Relaxed structures from a DFT study of a free-standing 0.63 nm thick (110) film of RuAl (Pm-3m); 3 atomic layers, with 7.9 Cl atoms/nm² adsorbed in an ordered layer on the top face

They can include metastable forms, forms that only their symmetry keeps from distorting, and reference structures, such as a clean host or a free molecule. Many lattices were held, and may come from another functional.

A film (3 Al, 1 Cl and 3 Ru atoms), relaxed in PBEsol:
7
Lattice="2.983 0 0 0 4.2186 0 0 0 19.2" pbc="T T F"
Ru 0.01 0.004 7.479
Al 1.501 2.114 7.485
Al 1.497 0.005 9.573
Ru 0.006 2.116 9.57
Al 1.496 2.113 11.61
Ru 0.002 0.003 11.743
Cl 2.979 0.022 13.983

A film (3 Al, 1 Cl and 3 Ru atoms), relaxed in PBEsol:
7
Lattice="2.983 0 0 0 4.2186 0 0 0 19.2" pbc="T T F"
Al 1.278 2.102 7.544
Ru 2.771 4.213 7.556
Al 1.282 4.209 9.644
Ru 2.773 2.095 9.651
Al 1.285 2.064 11.619
Ru 2.777 4.184 11.736
Cl 2.783 2.275 13.481

A film (3 Al, 1 Cl and 3 Ru atoms), relaxed in PBEsol:
7
Lattice="2.983 0 0 0 4.2186 0 0 0 19.2" pbc="T T F"
Ru 0.075 0.005 7.524
Al 1.567 2.114 7.51
Al 1.567 0.003 9.616
Ru 0.076 2.111 9.616
Al 1.567 2.102 11.58
Ru 0.076 4.214 11.707
Cl 0.076 2.156 13.444

A film (3 Al, 1 Cl and 3 Ru atoms, net moment 0.3 μB), relaxed in r2SCAN:
7
Lattice="2.983 0 0 0 4.2186 0 0 0 19.2" pbc="T T F"
Ru 0.111 4.031 7.524
Al 1.602 1.923 7.559
Ru 0.111 1.916 9.646
Al 1.602 4.025 9.644
Al 1.602 1.915 11.611
Ru 0.111 4.024 11.745
Cl 0.111 1.903 13.486

A film (3 Al, 1 Cl and 3 Ru atoms), relaxed in PBEsol:
7
Lattice="2.983 0 0 0 4.2186 0 0 0 19.2" pbc="T T F"
Al 1.5 2.116 7.429
Ru 0.009 0.007 7.47
Al 1.5 0.007 9.518
Ru 0.009 2.116 9.537
Al 1.5 2.116 11.509
Ru 0.009 0.007 11.799
Cl 1.5 0.007 13.667

A film (3 Al, 1 Cl and 3 Ru atoms, net moment 0.4 μB), relaxed in r2SCAN:
7
Lattice="2.983 0 0 0 4.2186 0 0 0 19.2" pbc="T T F"
Ru 0.009 0.007 7.437
Al 1.5 2.116 7.438
Al 1.5 0.007 9.514
Ru 0.009 2.116 9.528
Al 1.5 2.116 11.509
Ru 0.009 0.007 11.784
Cl 1.5 0.007 13.72
